Relaxed point defects in W2CuAl5 (P-4m2)

Each is one defect in a periodic cell, named by the atoms that it adds and removes. Nearby atoms may have rearranged, and its site needn't be the most stable one. Unless it was free, the lattice is the bulk crystal's, which may come from another functional.

One W vacancy (Al40Cu8W15), relaxed in r2SCAN:
63
Lattice="-7.3964 -7.3964 0 0 7.3964 8.4206 -14.7928 14.7928 16.8413" pbc="T T T"
Al -1.843 -1.81 0.022
Al -5.652 -3.792 1.952
Al -1.744 0.093 1.952
Al -7.396 -3.668 4.233
Al -5.539 -1.844 4.198
Al -7.396 0.001 4.212
Al -3.695 -0.007 4.193
Al -1.866 1.849 4.224
W -1.84 3.695 6.228
W -9.237 0.009 6.251
W -5.556 0.009 6.251
W -5.556 3.689 6.251
Al -3.698 5.547 6.516
Al -7.396 1.849 6.579
Cu -7.396 0.041 8.425
Al -9.332 1.849 8.382
Cu -7.396 3.657 8.425
Al -9.24 5.508 8.443
Al -5.553 5.508 8.443
Cu -7.396 7.377 8.419
Cu -3.73 7.384 8.411
Al -12.936 3.702 10.328
Al -9.253 7.393 10.328
Al -5.539 7.393 10.328
Al -9.141 3.605 10.373
W -11.095 5.547 10.587
W -7.396 5.548 10.601
W -7.396 9.246 10.593
W -3.68 9.246 10.595
Al -11.091 3.705 12.613
Al -12.935 5.542 12.618
Al -9.254 5.553 12.618
Al -11.098 7.39 12.613
Al -12.926 9.246 12.645
Al -9.245 9.246 12.627
Al -5.547 9.246 12.627
Al -7.396 11.093 12.633
Al -14.793 7.366 12.654
W -16.632 7.4 14.648
W -12.953 7.4 14.648
W -12.953 11.091 14.648
W -9.237 11.085 14.672
Al -14.793 9.246 14.886
Al -11.106 9.246 14.869
Al -11.095 12.944 14.936
Al -7.396 12.94 14.92
Al -20.254 9.246 16.803
Al -16.639 9.246 16.829
Al -12.947 9.246 16.829
Cu -18.459 11.107 16.832
Cu -14.793 11.114 16.84
Cu -11.127 11.107 16.832
Cu -11.063 14.78 16.832
Al -12.949 12.983 16.864
Al -16.65 11.098 18.748
Al -13.048 14.886 18.794
W -18.491 12.944 19.008
W -14.793 12.943 19.022
W -11.113 16.642 19.016
Al -18.495 11.101 21.034
Al -16.65 12.938 21.039
Al -18.479 16.642 23.289
Al -14.793 20.344 23.341

One Cu vacancy (Al40Cu7W16), relaxed in r2SCAN:
63
Lattice="-7.3964 -7.3964 0 0 7.3964 8.4206 -14.7928 14.7928 16.8413" pbc="T T T"
Al -5.608 -5.608 0
Cu -3.698 -3.698 0
Al -1.788 -1.788 0
Al -5.543 -3.702 1.89
Al -1.825 0 1.959
Al -7.396 -3.704 4.199
Al -5.548 -1.852 4.201
Al -3.698 3.698 4.21
W -9.255 0 6.223
W -5.537 0 6.223
W -5.548 3.697 6.239
W -1.849 3.7 6.239
Al -7.396 1.825 6.462
Al -3.695 5.543 6.531
Al -12.947 1.846 8.421
Al -9.184 1.788 8.421
Cu -11.095 3.698 8.421
Cu -7.396 3.661 8.407
Al -9.242 5.551 8.421
Al -5.551 5.551 8.421
Cu -7.396 7.396 8.421
Cu -3.661 7.396 8.434
Al -12.939 3.702 10.31
Al -9.25 3.695 10.31
Al -9.248 7.396 10.337
Al -5.545 7.396 10.337
W -11.096 5.548 10.602
W -7.396 5.543 10.583
W -7.396 9.25 10.583
W -3.697 9.245 10.602
Al -14.793 3.704 12.619
Al -16.645 5.548 12.64
Al -12.941 5.548 12.64
Al -9.245 5.545 12.622
Al -14.793 7.396 12.641
Al -11.089 7.396 12.643
Al -7.396 7.396 12.621
Al -12.941 9.245 12.64
Al -9.245 9.248 12.622
Al -5.548 9.248 12.622
Al -11.095 11.095 12.631
W -16.646 7.396 14.678
W -12.939 7.396 14.678
W -12.944 11.096 14.66
W -9.245 11.093 14.66
Al -14.793 9.248 14.925
Al -7.396 12.941 14.925
Al -11.091 9.25 14.952
Al -11.098 12.939 14.952
Al -16.639 9.242 16.841
Cu -14.793 11.132 16.828
Al -13.005 13.005 16.841
Cu -11.132 14.793 16.855
Al -16.647 11.098 18.731
Al -12.968 14.793 18.8
W -18.489 12.944 19.023
W -14.793 12.934 19.039
W -11.096 16.641 19.023
W -14.793 16.652 19.039
Al -18.496 14.793 21.063
Al -16.645 16.641 21.061
Al -14.793 20.364 23.303
Al -18.495 16.647 23.372

One Al vacancy (Al39Cu8W16), relaxed in r2SCAN:
63
Lattice="-7.3964 -7.3964 0 0 7.3964 8.4206 -14.7928 14.7928 16.8413" pbc="T T T"
Cu -7.396 -7.382 0.009
Al -5.548 -3.703 1.95
Al -1.848 0.005 1.95
Al -9.245 -1.842 4.216
Al -5.547 -1.842 4.216
Al -5.539 1.849 4.207
Al -3.69 3.69 4.22
W -9.25 0.017 6.251
W -5.543 0.017 6.251
W -5.543 3.682 6.251
W -1.858 3.735 6.259
Al -7.396 1.849 6.503
Al -3.698 5.547 6.471
Cu -11.109 0.021 8.431
Al -9.253 1.849 8.429
Cu -11.109 3.677 8.431
Cu -7.396 3.684 8.43
Al -9.261 5.511 8.414
Al -5.532 5.511 8.414
Al -1.864 5.584 8.414
Cu -7.396 7.288 8.409
Al -12.944 3.683 10.268
Al -9.245 7.412 10.268
Al -5.548 7.412 10.268
Al -9.244 3.693 10.37
W -11.095 5.547 10.598
W -7.396 5.542 10.606
W -7.396 9.246 10.581
W -3.694 9.246 10.604
Al -16.642 5.541 12.637
Al -12.944 5.541 12.637
Al -11.103 7.404 12.641
Al -7.396 7.402 12.628
Al -9.254 9.246 12.627
Al -11.103 11.087 12.641
Al -7.396 11.089 12.628
Al -14.793 7.406 12.698
Al -12.965 9.246 12.703
W -16.651 7.359 14.68
W -12.935 7.359 14.68
W -12.935 11.132 14.68
W -9.25 11.078 14.671
Al -11.095 12.944 14.891
Al -7.396 12.95 14.908
Al -11.151 9.246 14.967
Al -16.389 9.246 16.68
Al -13.196 9.246 16.68
Al -20.333 9.246 16.85
Cu -14.793 11.203 16.83
Al -12.929 12.98 16.835
Cu -18.476 7.417 16.851
Cu -18.476 11.074 16.851
Al -16.641 11.079 18.689
Al -12.945 14.798 18.791
W -18.491 12.944 19.018
W -14.793 12.949 19.027
W -14.793 16.642 19.045
W -11.099 16.642 19.024
Al -18.483 14.801 21.062
Al -16.621 16.642 21.123
Al -14.793 18.482 21.119
Al -14.793 20.334 23.329
Al -18.435 16.642 23.388
